Relaxed structures: Pnma PtSi(011) on P6/mmm BaAg5(0001)

3 cells of PtSi(011) on 4 of BaAg5(0001), with [100] along [11-20]; the film is strained by +3.8% and −3.1% in the plane and −0.4% along its normal. The learned potential PET-MAD placed the film on the substrate, for up to three pairs of terminations. DFT then relaxed up to 6 Å on each side of the interface, with the rest of the substrate held and the rest of the film rigid, and the same atoms of each slab alone.

The interface (60 Ag, 12 Ba, 48 Pt and 48 Si atoms), relaxed in r2SCAN+rVV10:
168
Lattice="5.8249 0 0 0 20.1782 0 0 0 38.4" pbc="T T F"
Ag 2.908 0.004 7.228
Ag 1.451 2.524 7.227
Ag 4.365 2.525 7.228
Ag 5.821 5.048 7.228
Ag 1.453 7.57 7.228
Ag 4.364 7.569 7.227
Ag 2.908 10.093 7.228
Ag 1.451 12.613 7.227
Ag 4.365 12.615 7.228
Ag 5.821 15.137 7.228
Ag 1.453 17.659 7.228
Ag 4.364 17.658 7.227
Ba 0.001 0.001 9.324
Ba 2.913 5.046 9.324
Ba 0.001 10.09 9.324
Ba 2.913 15.135 9.324
Ag 2.913 1.686 9.474
Ag 0.004 3.367 9.473
Ag 0.001 6.73 9.474
Ag 2.917 8.412 9.473
Ag 2.913 11.775 9.474
Ag 0.004 13.456 9.473
Ag 0.001 16.819 9.474
Ag 2.917 18.501 9.473
Ag 2.913 0 11.723
Ag 1.456 2.522 11.723
Ag 4.369 2.522 11.723
Ag 0 5.045 11.723
Ag 1.456 7.567 11.723
Ag 4.369 7.567 11.723
Ag 2.913 10.089 11.723
Ag 1.456 12.611 11.723
Ag 4.369 12.611 11.723
Ag 0 15.134 11.723
Ag 1.456 17.656 11.723
Ag 4.369 17.656 11.723
Ba 5.816 10.086 13.795
Ba 0.006 20.175 13.798
Ag 2.889 1.677 14.008
Ag 5.811 3.339 14.018
Ba 2.886 5.043 13.953
Ag 5.803 6.736 14.016
Ag 2.87 8.423 13.997
Ag 2.932 11.762 14.009
Ag 0.016 13.427 14.018
Ba 2.939 15.13 13.955
Ag 0.022 16.826 14.016
Ag 2.952 18.509 13.996
Ag 4.231 7.532 16.223
Ag 1.594 17.62 16.224
Ag 2.925 0.004 16.278
Ag 1.467 2.577 16.302
Ag 4.264 2.559 16.264
Ag 5.734 5.026 16.27
Ag 1.447 7.507 16.285
Ag 2.908 10.092 16.282
Ag 1.563 12.65 16.265
Ag 4.359 12.665 16.3
Ag 0.089 15.116 16.269
Ag 4.378 17.599 16.286
Ba 0.004 10.064 17.813
Ba 0.011 20.151 17.815
Ag 5.671 3.288 18.524
Ag 5.608 6.764 18.451
Ag 0.15 13.38 18.524
Ag 0.214 16.85 18.451
Ba 2.74 5.086 18.553
Ba 3.083 15.172 18.554
Ag 2.902 1.569 18.801
Ag 2.963 8.586 18.831
Ag 2.937 11.657 18.802
Ag 2.882 18.664 18.82
Si 0.601 8.231 20.346
Si 5.223 18.319 20.345
Si 0.514 1.706 20.413
Si 5.561 5.024 20.401
Si 5.312 11.796 20.412
Si 0.263 15.113 20.403
Pt 4.338 0.26 21.119
Pt 1.486 10.351 21.125
Pt 4.403 7.032 21.157
Pt 1.419 17.123 21.157
Pt 4.397 3.022 21.32
Pt 1.427 13.113 21.323
Pt 1.511 3.654 21.426
Pt 4.458 9.775 21.417
Pt 4.312 13.742 21.424
Pt 1.367 19.867 21.426
Pt 1.5 6.403 21.637
Pt 4.323 16.491 21.633
Si 2.54 1.63 22.247
Si 3.443 5.042 22.189
Si 2.572 8.45 22.213
Si 3.286 11.717 22.244
Si 2.382 15.133 22.192
Si 3.251 18.538 22.207
Si 5.47 6.685 23.331
Si 0.383 10.058 23.264
Si 0.356 16.778 23.333
Si 5.44 20.145 23.261
Si 0.365 3.327 23.443
Si 5.461 13.414 23.439
Pt 4.364 1.941 24.144
Pt 4.418 8.681 24.175
Pt 1.46 12.034 24.154
Pt 1.403 18.775 24.185
Pt 1.473 5.317 24.277
Pt 4.35 15.402 24.27
Pt 4.349 4.765 24.45
Pt 4.301 18.231 24.442
Pt 1.473 1.399 24.534
Pt 1.519 8.147 24.453
Pt 4.35 11.483 24.524
Pt 1.474 14.858 24.456
Si 3.314 0.038 25.344
Si 3.33 6.771 25.34
Si 2.494 16.863 25.346
Si 2.532 3.399 25.364
Si 2.511 10.13 25.351
Si 3.293 13.485 25.358
Si 5.38 1.72 26.37
Si 0.446 5.085 26.377
Si 5.38 8.446 26.37
Si 0.446 11.811 26.377
Si 5.38 15.172 26.37
Si 0.446 18.537 26.377
Pt 4.421 3.731 27.248
Pt 4.421 10.457 27.248
Pt 4.421 17.183 27.248
Pt 1.4 0.374 27.259
Pt 1.4 7.1 27.259
Pt 1.4 13.826 27.259
Pt 1.47 3.173 27.546
Pt 4.354 6.531 27.537
Pt 1.47 9.899 27.546
Pt 4.354 13.257 27.537
Pt 1.47 16.625 27.546
Pt 4.354 19.983 27.537
Si 3.313 1.81 28.385
Si 2.51 5.177 28.389
Si 3.313 8.536 28.385
Si 2.51 11.903 28.389
Si 3.313 15.262 28.385
Si 2.51 18.629 28.389
Si 0.384 0.05 29.515
Si 5.432 3.414 29.514
Si 0.384 6.776 29.515
Si 5.432 10.14 29.514
Si 0.384 13.502 29.515
Si 5.432 16.866 29.514
Pt 1.507 2.05 30.211
Pt 4.305 5.412 30.201
Pt 1.507 8.776 30.211
Pt 4.305 12.138 30.201
Pt 1.507 15.502 30.211
Pt 4.305 18.864 30.201
Pt 4.361 1.44 30.495
Pt 1.454 4.803 30.497
Pt 4.361 8.166 30.495
Pt 1.454 11.53 30.497
Pt 4.361 14.892 30.495
Pt 1.454 18.256 30.497
Si 2.463 0.1 31.26
Si 3.355 3.461 31.264
Si 2.463 6.825 31.26
Si 3.355 10.187 31.264
Si 2.463 13.552 31.26
Si 3.355 16.913 31.264

The strained slab of Pnma PtSi(011) alone (48 Pt and 48 Si atoms), relaxed in r2SCAN+rVV10:
96
Lattice="5.8249 0 0 0 20.1782 0 0 0 24" pbc="T T F"
Si 0.422 1.655 6.471
Si 5.405 5.017 6.47
Si 0.421 8.381 6.471
Si 5.406 11.743 6.471
Si 0.422 15.107 6.471
Si 5.405 18.47 6.471
Pt 4.397 0.305 7.404
Pt 1.429 3.668 7.407
Pt 4.397 7.031 7.404
Pt 1.43 10.394 7.407
Pt 4.397 13.757 7.404
Pt 1.429 17.12 7.408
Pt 4.432 3.047 7.635
Pt 1.394 6.41 7.638
Pt 4.432 9.773 7.635
Pt 1.395 13.136 7.639
Pt 4.432 16.499 7.635
Pt 1.395 19.863 7.639
Si 2.522 1.684 8.282
Si 3.305 5.047 8.28
Si 2.523 8.41 8.282
Si 3.305 11.773 8.28
Si 2.522 15.136 8.283
Si 3.305 18.5 8.28
Si 0.357 3.283 9.469
Si 5.469 6.644 9.467
Si 0.357 10.009 9.469
Si 5.469 13.371 9.467
Si 0.357 16.735 9.469
Si 5.469 20.097 9.467
Pt 4.389 1.895 10.348
Pt 4.389 8.621 10.348
Pt 4.388 15.347 10.348
Pt 1.436 5.259 10.355
Pt 1.436 11.985 10.355
Pt 1.436 18.711 10.355
Pt 1.509 1.351 10.561
Pt 4.317 4.712 10.554
Pt 1.509 8.077 10.561
Pt 4.317 11.438 10.554
Pt 1.508 14.803 10.562
Pt 4.316 18.164 10.554
Si 2.51 3.34 11.47
Si 3.317 6.702 11.464
Si 2.51 10.066 11.47
Si 3.317 13.428 11.465
Si 2.51 16.792 11.47
Si 3.317 20.154 11.464
Si 5.382 1.65 12.49
Si 0.448 5.015 12.497
Si 5.382 8.377 12.49
Si 0.448 11.741 12.497
Si 5.382 15.103 12.49
Si 0.448 18.467 12.497
Pt 1.402 0.304 13.379
Pt 4.423 3.661 13.368
Pt 1.402 7.03 13.379
Pt 4.423 10.387 13.368
Pt 1.402 13.756 13.379
Pt 4.423 17.113 13.368
Pt 1.472 3.103 13.667
Pt 4.356 6.461 13.657
Pt 1.472 9.829 13.667
Pt 4.356 13.187 13.657
Pt 1.472 16.555 13.667
Pt 4.356 19.913 13.657
Si 3.315 1.74 14.505
Si 2.513 5.107 14.509
Si 3.315 8.466 14.505
Si 2.513 11.833 14.509
Si 3.315 15.192 14.505
Si 2.513 18.559 14.509
Si 5.435 3.344 15.634
Si 0.386 6.706 15.636
Si 5.435 10.07 15.634
Si 0.386 13.432 15.636
Si 5.435 16.796 15.634
Si 0.386 20.158 15.636
Pt 1.509 1.98 16.331
Pt 4.307 5.342 16.321
Pt 1.509 8.706 16.331
Pt 4.307 12.068 16.321
Pt 1.509 15.432 16.331
Pt 4.307 18.794 16.321
Pt 4.363 1.37 16.615
Pt 1.456 4.734 16.618
Pt 4.363 8.096 16.615
Pt 1.456 11.46 16.618
Pt 4.363 14.822 16.615
Pt 1.456 18.186 16.618
Si 2.465 0.03 17.381
Si 3.357 3.392 17.384
Si 2.465 6.756 17.381
Si 3.357 10.117 17.384
Si 2.465 13.482 17.381
Si 3.357 16.844 17.384

The interface (60 Ag, 12 Ba, 48 Pt and 48 Si atoms), relaxed in r2SCAN+rVV10:
168
Lattice="5.8249 0 0 0 20.1782 0 0 0 38.4" pbc="T T F"
Ba 0.002 0.008 7.138
Ba 2.915 5.052 7.138
Ba 0.002 10.097 7.138
Ba 2.915 15.142 7.138
Ag 2.907 1.688 7.327
Ag 0.006 3.373 7.322
Ag 5.819 6.732 7.327
Ag 2.918 8.418 7.322
Ag 2.907 11.777 7.327
Ag 0.006 13.463 7.322
Ag 5.819 16.821 7.327
Ag 2.918 18.507 7.322
Ag 2.923 0 9.602
Ag 1.461 2.528 9.6
Ag 4.373 2.526 9.596
Ag 0.01 5.045 9.602
Ag 1.46 7.571 9.596
Ag 4.374 7.572 9.6
Ag 2.923 10.089 9.602
Ag 1.461 12.617 9.6
Ag 4.373 12.615 9.596
Ag 0.01 15.133 9.602
Ag 1.46 17.66 9.596
Ag 4.374 17.662 9.6
Ba 0 0 11.872
Ag 2.913 1.681 11.872
Ag 0 3.363 11.872
Ba 2.913 5.045 11.872
Ag 0 6.726 11.872
Ag 2.913 8.408 11.872
Ba 0 10.089 11.872
Ag 2.913 11.771 11.872
Ag 0 13.452 11.872
Ba 2.913 15.134 11.872
Ag 0 16.815 11.872
Ag 2.913 18.497 11.872
Ag 2.897 -0.002 14.138
Ag 1.494 2.541 14.106
Ag 0.06 5.044 14.14
Ag 1.508 7.546 14.139
Ag 4.415 7.555 14.146
Ag 2.932 10.087 14.137
Ag 4.334 12.63 14.105
Ag 5.769 15.134 14.139
Ag 1.413 17.644 14.148
Ag 4.321 17.636 14.137
Ag 4.401 2.538 14.174
Ag 1.428 12.628 14.175
Ag 2.876 1.702 16.369
Ag 0.18 3.398 16.387
Ag 0.116 6.68 16.397
Ag 2.979 8.392 16.375
Ag 2.958 11.79 16.369
Ag 5.645 13.489 16.387
Ag 5.708 16.769 16.397
Ag 2.857 18.481 16.375
Ba 0.026 10.072 16.572
Ba 5.808 20.161 16.575
Ba 3.044 5.039 16.721
Ba 2.78 15.128 16.72
Ag 4.512 2.582 18.504
Ag 1.317 12.67 18.5
Ag 2.916 0.031 18.597
Ag 1.583 7.55 18.627
Ag 2.917 10.12 18.597
Ag 1.25 17.597 18.65
Ag 4.248 17.638 18.63
Ag 4.581 7.508 18.654
Ag 1.465 2.483 18.759
Ag 4.365 12.573 18.76
Ag 0.192 5.035 18.885
Ag 5.638 15.125 18.887
Si 2.458 5.228 20.325
Si 3.371 15.317 20.326
Si 3.309 1.835 20.506
Si 3.304 8.563 20.531
Si 2.519 11.925 20.504
Si 2.524 18.652 20.53
Pt 4.369 3.88 21.204
Pt 1.459 13.969 21.199
Pt 1.423 0.501 21.306
Pt 4.404 10.591 21.309
Pt 1.432 7.226 21.415
Pt 4.394 17.314 21.419
Pt 4.332 6.611 21.493
Pt 1.498 9.99 21.533
Pt 1.495 16.699 21.487
Pt 4.329 20.079 21.539
Pt 1.486 3.272 21.564
Pt 4.341 13.363 21.568
Si 5.41 1.921 22.26
Si 0.395 5.25 22.315
Si 5.405 8.622 22.294
Si 0.419 12.011 22.255
Si 5.433 15.34 22.319
Si 0.423 18.709 22.29
Si 2.534 0.193 23.411
Si 3.287 3.574 23.355
Si 3.293 10.286 23.414
Si 2.54 13.661 23.352
Si 2.56 6.898 23.451
Si 3.268 16.988 23.454
Pt 4.382 5.544 24.245
Pt 1.443 15.629 24.235
Pt 1.489 2.185 24.276
Pt 1.476 8.907 24.261
Pt 4.335 12.279 24.284
Pt 4.349 18.999 24.271
Pt 4.413 1.649 24.513
Pt 1.411 11.735 24.504
Pt 1.418 18.451 24.547
Pt 1.444 4.99 24.587
Pt 4.409 8.367 24.556
Pt 4.381 15.083 24.597
Si 0.392 0.277 25.407
Si 5.425 3.632 25.414
Si 0.405 6.996 25.414
Si 5.435 10.369 25.412
Si 0.402 13.719 25.408
Si 5.423 17.087 25.421
Si 2.468 1.944 26.431
Si 3.36 5.309 26.438
Si 2.468 8.67 26.431
Si 3.36 12.035 26.438
Si 2.468 15.396 26.431
Si 3.36 18.761 26.438
Pt 4.314 0.598 27.32
Pt 1.51 3.954 27.31
Pt 4.314 7.324 27.32
Pt 1.51 10.681 27.31
Pt 4.314 14.05 27.32
Pt 1.51 17.407 27.31
Pt 1.442 0.028 27.599
Pt 4.384 3.397 27.608
Pt 1.442 6.754 27.599
Pt 4.384 10.123 27.608
Pt 1.442 13.48 27.599
Pt 4.384 16.849 27.608
Si 0.402 2.034 28.446
Si 0.402 8.759 28.446
Si 0.402 15.486 28.446
Si 5.424 5.401 28.45
Si 5.424 12.127 28.45
Si 5.424 18.853 28.45
Si 3.297 0.274 29.577
Si 2.521 3.637 29.575
Si 3.297 7 29.577
Si 2.521 10.363 29.575
Si 3.297 13.726 29.577
Si 2.521 17.089 29.575
Pt 4.42 2.273 30.272
Pt 1.394 5.636 30.263
Pt 4.42 8.999 30.272
Pt 1.394 12.362 30.263
Pt 4.42 15.725 30.272
Pt 1.394 19.088 30.263
Pt 1.449 1.664 30.556
Pt 4.368 5.027 30.559
Pt 1.449 8.39 30.556
Pt 4.368 11.753 30.559
Pt 1.449 15.116 30.556
Pt 4.368 18.479 30.559
Si 5.377 0.323 31.322
Si 0.444 3.685 31.326
Si 5.377 7.049 31.322
Si 0.444 10.411 31.326
Si 5.377 13.775 31.322
Si 0.444 17.137 31.326
